Relaxed structures: Ni(001) on CuAlO2(01−12) (delafossite structure)

The metal film is strained to fit the substrate, and the learned potential PET-MAD placed it. DFT then relaxed the substrate's upper half and the film's two nearest planes, with the rest of the film rigid.

The interface (16 Al, 16 Cu, 44 Ni and 32 O atoms), relaxed in r2SCAN+rVV10:
108
Lattice="-5.6711 0 0 -2.8356 -11.7446 0 0 0 26.1962" pbc="T T F"
O -5.672 -8.606 5.5
O -2.836 -8.606 5.5
O -5.672 -2.733 5.5
O -2.836 -2.733 5.5
Cu -5.671 -10.385 6.016
Cu -2.836 -10.385 6.016
Cu -5.671 -4.512 6.016
Cu -2.836 -4.512 6.016
Al -7.089 -7.642 6.074
Al -4.254 -7.642 6.074
Al -4.254 -1.77 6.074
Al -1.418 -1.77 6.074
O -5.671 -6.341 6.423
O -2.836 -6.341 6.423
O -5.671 -0.469 6.423
O -2.836 -0.469 6.423
O -7.089 -7.901 7.895
O -4.254 -7.901 7.895
O -4.254 -2.028 7.895
O -1.418 -2.028 7.895
Al -5.671 -6.727 8.34
Al -2.836 -6.727 8.34
Al -5.671 -0.855 8.34
Al -2.836 -0.855 8.34
Cu -7.089 -9.691 8.383
Cu -4.253 -9.691 8.383
Cu -4.253 -3.819 8.383
Cu -1.418 -3.819 8.383
O -7.089 -11.474 8.871
O -4.253 -11.474 8.871
O -4.253 -5.601 8.871
O -1.418 -5.601 8.871
O -5.673 -7.213 10.206
O -2.836 -7.209 10.206
O -5.669 -1.329 10.204
O -2.838 -1.329 10.206
Cu -5.683 -9.001 10.696
Cu -2.824 -8.997 10.69
Al -7.091 -6.078 10.722
Al -4.254 -6.069 10.711
Cu -5.693 -3.119 10.664
Cu -2.816 -3.118 10.671
Al -4.253 -0.206 10.739
Al -1.419 -0.202 10.725
O -2.848 -10.766 11.245
O -5.686 -4.889 11.193
O -2.826 -4.886 11.204
O -5.66 -10.77 11.255
O -4.26 -6.455 12.533
O -7.091 -6.49 12.592
O -1.41 -0.67 12.557
O -4.261 -0.645 12.591
Al -5.667 -5.285 13.018
Al -2.852 -5.275 13.037
Al -5.685 -11.24 13.085
Al -2.839 -11.214 13.063
Cu -1.354 -2.397 13.295
Cu -7.053 -8.235 13.357
O -7.101 -10.12 13.583
O -1.42 -4.255 13.632
O -4.275 -4.211 13.558
Cu -4.036 -2.202 13.785
O -4.281 -10.356 13.881
Cu -4.126 -7.729 13.926
Ni -3.881 -11.472 15.524
Ni -7.173 -10.339 15.524
Ni -4.827 -9.262 15.516
Ni -1.286 -5.018 15.49
Ni -4.539 -3.906 15.482
Ni -5.895 -7.127 15.568
Ni -3.553 -6.079 15.648
Ni -2.27 -2.785 15.604
Ni -5.648 -1.774 15.605
Ni -3.342 -0.726 15.632
Ni -2.496 -8.158 15.658
Ni -6.271 -3.397 17.247
Ni -5.521 -10.863 17.273
Ni -3.177 -9.804 17.261
Ni -6.519 -8.739 17.272
Ni -4.232 -7.688 17.272
Ni -1.851 -6.558 17.279
Ni -5.246 -5.508 17.25
Ni -2.923 -4.453 17.268
Ni -3.974 -2.347 17.281
Ni -1.63 -1.243 17.291
Ni -4.997 -0.173 17.275
Ni -3.827 -11.397 19.012
Ni -7.179 -10.329 19.012
Ni -4.859 -9.262 19.012
Ni -2.539 -8.194 19.012
Ni -5.89 -7.126 19.012
Ni -3.57 -6.058 19.012
Ni -1.25 -4.991 19.012
Ni -4.601 -3.923 19.012
Ni -2.281 -2.855 19.012
Ni -5.632 -1.788 19.012
Ni -3.312 -0.72 19.012
Ni -5.503 -10.863 20.745
Ni -3.183 -9.795 20.745
Ni -6.534 -8.728 20.745
Ni -4.214 -7.66 20.745
Ni -1.894 -6.592 20.745
Ni -5.245 -5.525 20.745
Ni -2.925 -4.457 20.745
Ni -6.276 -3.389 20.745
Ni -3.956 -2.321 20.745
Ni -1.636 -1.254 20.745
Ni -4.987 -0.186 20.745

The substrate's slab alone (16 Al, 16 Cu and 32 O atoms), relaxed in r2SCAN+rVV10:
64
Lattice="-5.6711 0 0 -2.8356 -11.7446 0 0 0 26.1962" pbc="T T F"
O -5.672 -8.606 5.5
O -2.836 -8.606 5.5
O -5.672 -2.733 5.5
O -2.836 -2.733 5.5
Cu -5.671 -10.385 6.016
Cu -2.836 -10.385 6.016
Cu -5.671 -4.512 6.016
Cu -2.836 -4.512 6.016
Al -7.089 -7.642 6.074
Al -4.254 -7.642 6.074
Al -4.254 -1.77 6.074
Al -1.418 -1.77 6.074
O -5.671 -6.341 6.423
O -2.836 -6.341 6.423
O -5.671 -0.469 6.423
O -2.836 -0.469 6.423
O -7.089 -7.901 7.895
O -4.254 -7.901 7.895
O -4.254 -2.028 7.895
O -1.418 -2.028 7.895
Al -5.671 -6.727 8.34
Al -2.836 -6.727 8.34
Al -5.671 -0.855 8.34
Al -2.836 -0.855 8.34
Cu -7.089 -9.691 8.383
Cu -4.253 -9.691 8.383
Cu -4.253 -3.819 8.383
Cu -1.418 -3.819 8.383
O -7.089 -11.474 8.871
O -4.253 -11.474 8.871
O -4.253 -5.601 8.871
O -1.418 -5.601 8.871
O -5.672 -7.202 10.214
O -2.836 -7.202 10.214
O -5.671 -1.329 10.214
O -2.836 -1.329 10.214
Cu -5.671 -8.985 10.691
Cu -2.836 -8.985 10.691
Al -7.089 -6.078 10.732
Al -4.254 -6.078 10.732
Cu -5.671 -3.113 10.691
Cu -2.836 -3.113 10.691
Al -4.254 -0.206 10.732
Al -1.418 -0.206 10.732
O -5.671 -10.775 11.174
O -2.836 -10.775 11.174
O -5.672 -4.903 11.174
O -2.836 -4.903 11.174
O -7.089 -6.459 12.651
O -4.254 -6.459 12.651
O -4.254 -0.587 12.651
O -1.418 -0.587 12.651
Al -5.672 -11.031 12.997
Al -2.836 -11.031 12.997
Al -5.671 -5.159 12.997
Al -2.836 -5.159 12.997
Cu -7.089 -8.288 13.057
Cu -4.254 -8.288 13.057
Cu -4.254 -2.415 13.057
Cu -1.418 -2.415 13.057
O -7.089 -10.067 13.57
O -4.254 -10.067 13.57
O -4.254 -4.194 13.57
O -1.418 -4.194 13.57

The strained film alone (44 Ni atoms), relaxed in r2SCAN+rVV10:
44
Lattice="-5.6711 0 0 -2.8356 -11.7446 0 0 0 26.1962" pbc="T T F"
Ni -3.473 -11.242 15.898
Ni -6.824 -10.174 15.898
Ni -4.504 -9.107 15.898
Ni -2.184 -8.039 15.898
Ni -5.536 -6.971 15.898
Ni -3.216 -5.903 15.898
Ni -6.567 -4.836 15.898
Ni -4.247 -3.768 15.898
Ni -1.927 -2.7 15.898
Ni -5.278 -1.633 15.898
Ni -2.958 -0.565 15.898
Ni -5.149 -10.708 17.557
Ni -2.829 -9.64 17.557
Ni -6.18 -8.573 17.557
Ni -3.86 -7.505 17.557
Ni -7.211 -6.437 17.557
Ni -4.891 -5.37 17.557
Ni -2.571 -4.302 17.557
Ni -5.922 -3.234 17.557
Ni -3.602 -2.167 17.557
Ni -1.282 -1.099 17.557
Ni -4.633 -0.031 17.557
Ni -3.474 -11.243 19.311
Ni -6.826 -10.175 19.311
Ni -4.506 -9.108 19.311
Ni -2.186 -8.04 19.311
Ni -5.537 -6.972 19.311
Ni -3.217 -5.904 19.311
Ni -6.568 -4.837 19.311
Ni -4.248 -3.769 19.311
Ni -1.928 -2.701 19.311
Ni -5.279 -1.634 19.311
Ni -2.959 -0.566 19.311
Ni -5.15 -10.709 21.044
Ni -2.83 -9.641 21.044
Ni -6.181 -8.574 21.044
Ni -3.861 -7.506 21.044
Ni -7.212 -6.438 21.044
Ni -4.892 -5.371 21.044
Ni -2.572 -4.303 21.044
Ni -5.923 -3.235 21.044
Ni -3.603 -2.168 21.044
Ni -1.283 -1.1 21.044
Ni -4.635 -0.032 21.044
